Relaxed structures from a DFT study of interstitial Zn at the As core of the 90° Shockley partial in GaAs (F-43m)

They can include metastable forms and reference structures, such as a clean host or a free molecule. Learned potentials proposed many of the starting structures, and made any amorphous part.

The defect in the dipole's cell (As288Ga288Zn, charge -2), relaxed in r2SCAN:
577
Lattice="19.6274 -19.6999 0.0151 21.968 19.6999 -0.0305 0 0 16.0337" pbc="T T T"
As 20.422 -16.829 0.02
Ga 22.711 -15.995 0.014
As 15.674 -13.525 0.016
As 22.615 -13.539 0.008
Ga 17.996 -12.711 0.015
As 10.974 -10.282 0.024
As 17.97 -10.253 0.009
Ga 20.291 -9.435 0.005
As 20.331 -6.98 0.005
Ga 15.703 -6.153 0
Ga 22.651 -6.151 0
Ga 29.491 -6.214 0
Ga 8.599 -6.111 0.015
As 36.279 -3.816 0.001
As 8.512 -3.655 0.015
As 22.772 -3.699 0.003
Ga 31.803 -3.126 0.038
Ga 3.835 -2.865 0.013
Ga 18.193 -2.883 0.001
As 38.237 -0.454 0.008
As 18.519 -0.439 0
Ga 1.164 0.419 0.037
Ga 7.908 0.404 0.046
Ga 20.843 0.402 -0.009
As 21.118 2.851 -0.005
As 35.441 2.862 0.023
Ga 16.625 3.744 -0.005
Ga 23.447 3.688 -0.014
Ga 37.753 3.723 0.001
As 23.569 6.145 -0.011
As 16.7 6.179 -0.009
Ga 32.924 6.912 0.01
Ga 18.996 6.976 -0.003
Ga 25.891 6.98 -0.013
As 19.027 9.419 0.002
As 25.941 9.44 -0.014
Ga 21.323 10.249 -0.012
Ga 28.264 10.27 -0.016
As 14.433 12.626 -0.014
As 21.301 12.7 -0.014
As 28.252 12.733 -0.02
Ga 23.597 13.537 -0.016
As 23.507 15.991 -0.021
Ga 18.87 16.764 -0.023
As 3.491 -0.413 0.083
As 32.22 -0.708 0.15
Ga 13.871 0.617 0.272
As 34.401 -0.732 1.303
Ga 11.63 0.615 1.306
Ga 12.18 -6.06 1.942
As 12.243 -3.576 1.851
Zn 35.103 -3.039 1.938
As 10.953 2.939 1.893
Ga 8.693 7.023 1.942
As 16.963 -16.816 2.037
Ga 19.272 -15.99 2.03
As 19.161 -13.537 2.02
As 26.036 -13.499 1.988
Ga 14.447 -12.773 2.026
Ga 21.468 -12.714 2.013
As 14.457 -10.285 2.013
As 21.44 -10.26 2.009
As 28.297 -10.249 1.983
Ga 30.602 -9.487 1.994
Ga 9.809 -9.396 2.018
Ga 16.792 -9.449 2.016
Ga 23.744 -9.423 2.007
As 30.594 -7.069 2
As 16.839 -6.98 2.02
As 23.78 -6.974 2.005
As 9.83 -6.902 2.011
Ga 32.895 -6.328 2.013
Ga 19.179 -6.164 2.012
Ga 26.089 -6.15 1.997
As 32.901 -3.946 2.016
As 5.046 -3.669 2.022
As 19.307 -3.706 2.019
As 26.19 -3.699 1.999
Ga 21.648 -2.87 2.007
Ga 28.506 -2.894 2.001
Ga 14.684 -2.82 1.979
As 21.93 -0.421 2.012
As 28.7 -0.435 1.956
Ga 17.486 0.395 2.029
Ga 24.274 0.418 1.978
Ga 31.007 0.356 1.978
Ga 39.335 0.444 1.967
As 31.66 2.756 2.018
As 4.228 2.873 2.005
As 17.7 2.852 1.996
As 24.592 2.867 1.984
Ga 20.003 3.68 2.002
Ga 26.955 3.68 1.958
Ga 6.481 3.761 1.961
Ga 13.197 3.828 1.963
As 34.09 6.011 2.019
As 20.119 6.134 1.998
As 27.057 6.15 1.979
As 13.26 6.248 1.99
Ga 15.568 6.987 1.994
Ga 22.428 6.968 1.992
Ga 29.403 6.955 1.965
As 15.583 9.421 1.992
As 22.477 9.423 1.987
As 29.45 9.44 1.976
Ga 17.874 10.243 2
Ga 24.785 10.266 1.99
As 17.846 12.686 1.999
As 24.775 12.725 1.987
Ga 20.132 13.506 1.985
Ga 27.088 13.57 1.99
As 20.051 15.957 1.975
Ga 22.316 16.805 1.978
As 22.009 19.266 1.985
Ga 7.361 -2.787 2.062
As 15.195 -0.408 2.057
Ga 4.679 0.43 2.068
Ga 34.138 3.471 2.057
As 7.056 -0.331 2.201
As 11.746 -0.363 3.632
Ga 34.152 -0.362 3.6
Ga 11.194 -2.753 3.911
Ga 9.849 3.816 3.924
As 9.843 6.248 3.937
As 20.424 -16.834 4.035
Ga 22.718 -15.993 4.029
As 15.659 -13.561 4.032
As 22.612 -13.541 4.019
Ga 17.982 -12.73 4.024
Ga 24.906 -12.705 4.009
As 10.966 -10.271 4.018
As 17.963 -10.272 4.018
As 24.875 -10.256 4.008
Ga 13.291 -9.41 4.007
Ga 20.285 -9.446 4.013
Ga 27.173 -9.437 3.995
As 20.331 -6.991 4.012
As 27.188 -6.998 4.005
As 13.321 -6.917 3.984
Ga 22.648 -6.151 4.008
Ga 29.492 -6.227 4.006
Ga 15.677 -6.127 4.023
Ga 8.677 -6.004 4.021
As 29.521 -3.793 4.024
As 15.774 -3.659 4.031
As 22.773 -3.7 4.009
As 36.259 -3.714 3.983
As 8.709 -3.496 4.028
Ga 31.823 -3.103 3.993
Ga 3.81 -2.88 4.015
Ga 18.158 -2.867 4.021
Ga 25.093 -2.862 4.003
As 31.86 -0.654 4.007
As 38.316 -0.47 3.965
As 3.478 -0.423 4.016
As 25.351 -0.411 3.999
Ga 1.165 0.415 3.993
Ga 14.044 0.392 4.045
Ga 20.83 0.403 4.038
Ga 27.67 0.43 3.983
As 14.269 2.868 3.951
As 21.13 2.854 4.003
As 28.065 2.871 3.99
As 7.567 3.006 3.989
Ga 16.568 3.669 3.992
Ga 23.46 3.694 3.993
Ga 30.446 3.669 3.976
Ga 37.735 3.683 4.025
As 16.676 6.121 3.99
As 30.544 6.138 3.986
As 23.581 6.155 3.994
Ga 18.975 6.947 3.998
Ga 32.899 6.933 3.989
Ga 12.135 7.036 3.994
Ga 25.909 6.989 3.986
As 19.015 9.398 3.994
As 12.137 9.462 3.992
As 25.964 9.457 3.988
Ga 14.451 10.216 4.003
Ga 21.317 10.221 3.989
Ga 28.294 10.302 3.982
As 14.451 12.643 3.999
As 21.298 12.67 3.978
As 28.312 12.786 3.985
Ga 16.711 13.54 4.002
Ga 23.588 13.518 3.988
As 23.492 15.972 3.98
Ga 18.897 16.753 3.984
As 18.489 -0.422 4.082
As 35.418 2.794 4.133
Ga 8.081 0.621 4.289
Ga 36.13 0.407 4.593
Ga 10.313 0.608 5.329
As 10.932 2.933 5.903
Ga 19.242 -16.021 6.046
As 19.14 -13.564 6.03
As 26.047 -13.486 6.023
Ga 14.427 -12.779 6.026
Ga 21.453 -12.728 6.025
As 14.451 -10.291 6.01
As 21.43 -10.271 6.019
As 28.33 -10.222 5.993
Ga 16.786 -9.463 6.019
Ga 9.805 -9.396 6.02
Ga 23.736 -9.426 6.009
Ga 30.636 -9.424 6.008
As 16.844 -6.996 6.012
As 23.776 -6.974 6.014
As 30.663 -6.983 6.01
As 9.827 -6.904 6.023
Ga 19.181 -6.174 6.015
Ga 32.98 -6.207 6.012
Ga 12.174 -6.061 6.005
Ga 26.085 -6.145 6.008
As 5.02 -3.703 6.011
As 19.313 -3.718 6.012
As 26.184 -3.692 6.016
As 33.04 -3.749 6.015
As 12.23 -3.573 6.003
Ga 21.653 -2.879 6.014
Ga 28.492 -2.871 6.016
Ga 7.321 -2.811 6.011
As 21.957 -0.431 6.023
As 28.722 -0.412 6.012
Ga 39.418 0.346 5.962
Ga 24.274 0.426 6.013
Ga 31.035 0.416 5.998
As 31.588 2.83 5.986
As 4.232 2.881 6.017
As 17.678 2.85 6.006
As 24.581 2.875 6.007
Ga 34.019 3.595 6.04
Ga 13.223 3.72 5.966
Ga 19.997 3.669 6.004
Ga 26.929 3.707 6.002
Ga 6.495 3.771 6.018
As 20.116 6.127 6.001
As 34.046 6.087 6.009
As 13.25 6.169 5.982
As 27.048 6.169 6.001
Ga 15.556 6.943 5.993
Ga 8.713 7.034 5.957
Ga 22.428 6.959 6
Ga 29.388 6.987 5.994
As 15.587 9.378 5.991
As 22.473 9.415 5.997
As 29.441 9.461 5.995
Ga 17.876 10.216 5.995
Ga 24.784 10.248 5.995
As 17.855 12.661 5.994
As 24.765 12.706 5.991
Ga 20.152 13.464 5.985
Ga 27.076 13.542 5.986
As 20.081 15.904 5.967
Ga 22.341 16.787 5.995
As 22.108 19.254 6.001
As 16.938 -16.907 6.054
Ga 35.377 -3.01 6.127
Ga 14.639 -2.79 6.057
As 6.764 -0.4 6.09
Ga 4.488 0.417 6.057
Ga 17.306 0.406 6.079
As 14.913 -0.339 6.199
As 35.986 -0.642 6.791
As 10.201 -0.388 7.633
Ga 10.822 -2.777 7.91
As 38.231 -0.642 7.869
As 32.144 -0.482 7.919
Ga 9.863 3.782 7.923
As 20.435 -16.841 8.037
Ga 22.721 -15.993 8.032
As 15.587 -13.656 8.027
As 22.619 -13.537 8.024
Ga 17.928 -12.783 8.027
Ga 24.902 -12.665 8.014
As 10.96 -10.253 8.035
As 17.936 -10.306 8.025
As 24.884 -10.223 8.012
Ga 20.264 -9.466 8.022
Ga 13.298 -9.433 8.013
Ga 27.189 -9.408 7.994
As 13.351 -6.957 7.988
As 20.317 -7.002 8.024
As 27.222 -6.963 8.004
Ga 15.7 -6.154 8.016
Ga 22.639 -6.161 8.021
Ga 29.531 -6.168 8.006
Ga 8.599 -6.116 8.03
As 8.513 -3.659 8.032
As 15.829 -3.697 8.012
As 22.761 -3.704 8.026
As 29.606 -3.716 8.003
Ga 31.914 -2.95 7.999
Ga 3.842 -2.874 8.033
Ga 18.19 -2.883 8.019
Ga 25.084 -2.862 8.023
As 18.523 -0.439 8.021
As 25.347 -0.409 8.031
Ga 20.848 0.404 8.019
Ga 27.668 0.433 8.034
As 7.622 2.885 7.998
As 21.122 2.853 8.014
As 28.065 2.876 8.016
As 14.346 2.998 8.003
Ga 37.603 3.539 8.004
Ga 16.63 3.74 8.01
Ga 23.452 3.691 8.02
Ga 30.446 3.681 8.01
As 23.571 6.148 8.012
As 30.538 6.15 8.009
As 9.832 6.217 7.956
As 16.705 6.173 8.006
Ga 12.129 6.997 7.981
Ga 19.001 6.971 8.004
Ga 25.897 6.974 8.016
Ga 32.887 6.956 8.017
As 12.128 9.429 7.989
As 19.031 9.414 8.002
As 25.942 9.435 8.008
Ga 14.442 10.169 7.989
Ga 21.331 10.235 8.005
Ga 28.266 10.262 8.01
As 14.444 12.592 7.986
As 21.309 12.684 8.003
As 28.252 12.726 8.001
Ga 23.605 13.52 8.002
As 23.516 15.974 8.001
Ga 18.97 16.633 8.005
As 36.339 -3.917 8.144
As 3.5 -0.42 8.111
Ga 1.176 0.408 8.066
Ga 7.913 0.402 8.073
As 35.137 2.767 8.081
Ga 16.737 13.363 8.051
Ga 34.403 0.396 8.29
Ga 13.874 0.616 8.286
Ga 11.635 0.613 9.321
As 12.242 -3.574 9.867
Ga 31.077 0.395 9.912
As 10.955 2.934 9.909
As 16.92 -16.864 10.019
Ga 19.244 -16.017 10.02
As 19.139 -13.561 10.025
As 26.041 -13.494 10.002
Ga 14.437 -12.77 10.035
Ga 21.453 -12.726 10.021
As 14.455 -10.282 10.022
As 21.435 -10.269 10.022
As 28.305 -10.237 9.996
Ga 16.788 -9.451 10.029
Ga 30.612 -9.474 10.008
Ga 9.803 -9.388 10.045
Ga 23.742 -9.424 10.019
As 16.838 -6.982 10.034
As 23.787 -6.973 10.019
As 30.61 -7.046 10.011
As 9.828 -6.897 10.031
Ga 32.926 -6.353 9.999
Ga 19.176 -6.165 10.029
Ga 12.179 -6.058 9.958
Ga 26.099 -6.141 10.011
As 32.908 -3.944 9.985
As 5.049 -3.673 10.045
As 19.303 -3.706 10.037
As 26.21 -3.689 10.014
Ga 21.642 -2.868 10.03
Ga 28.529 -2.87 10.009
Ga 14.683 -2.819 9.995
As 21.927 -0.418 10.048
As 28.767 -0.415 10.033
Ga 17.485 0.396 10.047
Ga 39.203 0.389 9.969
As 31.613 2.817 10.013
As 4.237 2.873 10.019
As 17.701 2.852 10.015
As 24.591 2.871 10.03
Ga 20.005 3.679 10.021
Ga 6.487 3.765 9.977
Ga 13.198 3.821 9.979
As 20.121 6.133 10.011
As 34.05 6.118 10.043
As 13.259 6.24 10.006
As 27.055 6.154 10.027
Ga 8.698 7.031 9.957
Ga 15.569 6.971 10.01
Ga 22.429 6.967 10.017
Ga 29.401 6.96 10.04
As 15.585 9.402 10.008
As 22.478 9.423 10.014
As 29.448 9.444 10.019
Ga 17.891 10.177 10.026
Ga 24.788 10.263 10.014
As 24.777 12.722 10.012
Ga 20.154 13.464 10.022
Ga 27.091 13.566 10.013
As 20.079 15.911 10.039
Ga 22.329 16.792 9.999
As 21.927 19.245 9.953
Ga 35.14 -3.084 10.107
Ga 7.363 -2.791 10.081
As 15.196 -0.408 10.074
Ga 4.674 0.427 10.096
Ga 24.273 0.422 10.053
Ga 34.027 3.638 10.071
Ga 26.954 3.686 10.05
As 17.881 12.607 10.05
As 7.051 -0.335 10.224
As 34.579 -0.685 10.476
As 11.746 -0.363 11.647
As 32.365 -0.672 11.686
Ga 11.196 -2.754 11.929
Ga 9.848 3.814 11.938
As 20.412 -16.834 12.028
Ga 22.711 -15.996 12.032
As 15.669 -13.546 12.032
As 22.609 -13.542 12.027
Ga 17.989 -12.724 12.033
Ga 24.904 -12.702 12.019
As 17.969 -10.266 12.028
As 24.879 -10.251 12.02
As 10.965 -10.249 12.05
Ga 13.296 -9.401 12.021
Ga 20.289 -9.443 12.026
Ga 27.179 -9.426 12.007
As 20.337 -6.987 12.025
As 27.206 -6.984 12.014
As 13.323 -6.91 11.998
Ga 29.512 -6.193 12.016
Ga 15.679 -6.122 12.036
Ga 22.654 -6.148 12.021
Ga 8.679 -6.004 12.044
As 29.547 -3.752 12.028
As 15.774 -3.655 12.047
As 22.781 -3.697 12.02
As 8.711 -3.496 12.049
Ga 31.86 -3.073 11.983
Ga 3.81 -2.874 12.032
Ga 18.156 -2.864 12.038
Ga 25.102 -2.855 12.023
As 38.246 -0.466 12.007
As 3.426 -0.422 12.02
As 25.421 -0.414 12.034
Ga 1.086 0.406 11.996
As 14.267 2.865 11.969
As 21.126 2.858 12.028
As 35.405 2.858 12.014
As 7.566 3.005 12.006
Ga 16.565 3.667 12.011
Ga 23.457 3.697 12.032
Ga 37.724 3.698 12.006
As 16.674 6.118 12.012
As 30.571 6.09 12.047
As 9.839 6.245 11.951
As 23.578 6.158 12.022
Ga 18.98 6.924 12.02
Ga 12.131 7.029 12.008
Ga 25.905 6.995 12.024
Ga 32.899 6.966 12.046
As 19.027 9.367 12.025
As 12.129 9.454 12.007
As 25.964 9.462 12.017
Ga 14.445 10.196 12.013
Ga 21.319 10.219 12.021
Ga 28.295 10.306 12.018
As 14.434 12.622 12.013
As 21.303 12.671 12.026
As 28.313 12.789 12.012
Ga 16.722 13.427 12.039
Ga 23.59 13.524 12.01
As 23.494 15.981 12.008
Ga 18.888 16.761 12.012
As 36.284 -3.835 12.089
As 18.482 -0.419 12.102
Ga 14.043 0.391 12.062
Ga 20.819 0.407 12.063
Ga 27.799 0.357 12.147
Ga 35.981 0.448 12.067
As 28.112 2.827 12.051
Ga 30.512 3.589 12.06
Ga 8.081 0.62 12.305
Ga 10.312 0.608 13.344
As 10.93 2.934 13.92
As 16.949 -16.833 14.047
Ga 19.258 -16.002 14.042
As 19.156 -13.544 14.041
As 26.036 -13.493 14.037
Ga 14.486 -12.721 14.038
Ga 21.464 -12.719 14.036
As 21.436 -10.263 14.032
As 14.476 -10.25 14.023
As 28.312 -10.239 14.009
Ga 16.809 -9.436 14.032
Ga 23.74 -9.424 14.022
Ga 30.615 -9.447 14.023
As 16.855 -6.976 14.026
As 23.78 -6.974 14.025
As 30.622 -7.017 14.026
As 9.829 -6.905 14.049
Ga 32.932 -6.268 14.032
Ga 19.192 -6.162 14.028
Ga 12.176 -6.063 14.025
Ga 26.088 -6.149 14.019
As 32.922 -3.84 14.03
As 5.019 -3.693 14.028
As 19.32 -3.709 14.025
As 26.192 -3.706 14.019
As 12.23 -3.574 14.021
Ga 21.661 -2.874 14.026
Ga 7.32 -2.805 14.028
Ga 28.475 -2.808 14.019
As 29.104 -0.468 14.021
As 34.988 -0.453 14.008
As 21.964 -0.428 14.034
Ga 24.289 0.414 14.019
Ga 32.638 0.357 13.964
Ga 39.321 0.414 14.03
As 31.876 2.748 14.013
As 4.218 2.88 14.027
As 17.671 2.85 14.026
As 24.6 2.868 14.027
Ga 13.22 3.72 13.983
Ga 19.989 3.668 14.026
Ga 26.961 3.695 14.03
Ga 34.198 3.658 14.041
Ga 6.484 3.766 14.031
As 20.112 6.124 14.029
As 34.13 6.131 14.028
As 13.246 6.169 13.999
As 27.057 6.16 14.025
Ga 15.55 6.949 14.012
Ga 8.702 7.022 13.971
Ga 22.421 6.961 14.022
Ga 29.404 6.964 14.027
As 15.579 9.385 14.014
As 22.472 9.417 14.023
As 29.45 9.446 14.021
Ga 17.881 10.187 14.02
Ga 24.779 10.259 14.016
As 17.869 12.621 14.026
As 24.764 12.716 14.013
Ga 20.136 13.505 14.017
Ga 27.074 13.553 14.005
As 20.057 15.963 14.015
Ga 22.324 16.813 14.011
As 22.028 19.276 14.02
Ga 9.809 -9.397 14.055
Ga 35.167 -2.944 14.071
Ga 14.638 -2.791 14.075
As 6.751 -0.397 14.097
Ga 4.466 0.416 14.058
Ga 17.297 0.406 14.098
As 14.907 -0.339 14.218
As 10.198 -0.386 15.647
Ga 10.821 -2.775 15.927
Ga 27.764 0.351 15.88
Ga 9.859 3.783 15.939
Ga 24.896 -12.674 16.031
As 24.87 -10.235 16.029
Ga 13.304 -9.436 16.034
Ga 27.173 -9.432 16.014
As 13.354 -6.959 16.008
As 27.19 -6.996 16.023
As 29.5 -3.784 16.01
As 15.831 -3.696 16.029
Ga 25.095 -2.86 16.02
As 25.395 -0.417 16.01
Ga 35.968 0.464 15.965
As 28.129 2.817 16.002
As 7.615 2.886 16.012
As 14.342 2.999 16.021
Ga 30.55 3.562 16.001
As 30.583 6.07 16.003
As 9.83 6.218 15.972
Ga 12.128 7.002 15.998
As 12.127 9.434 16.005
Ga 14.438 10.202 16.012
Ga 16.718 13.467 16.002
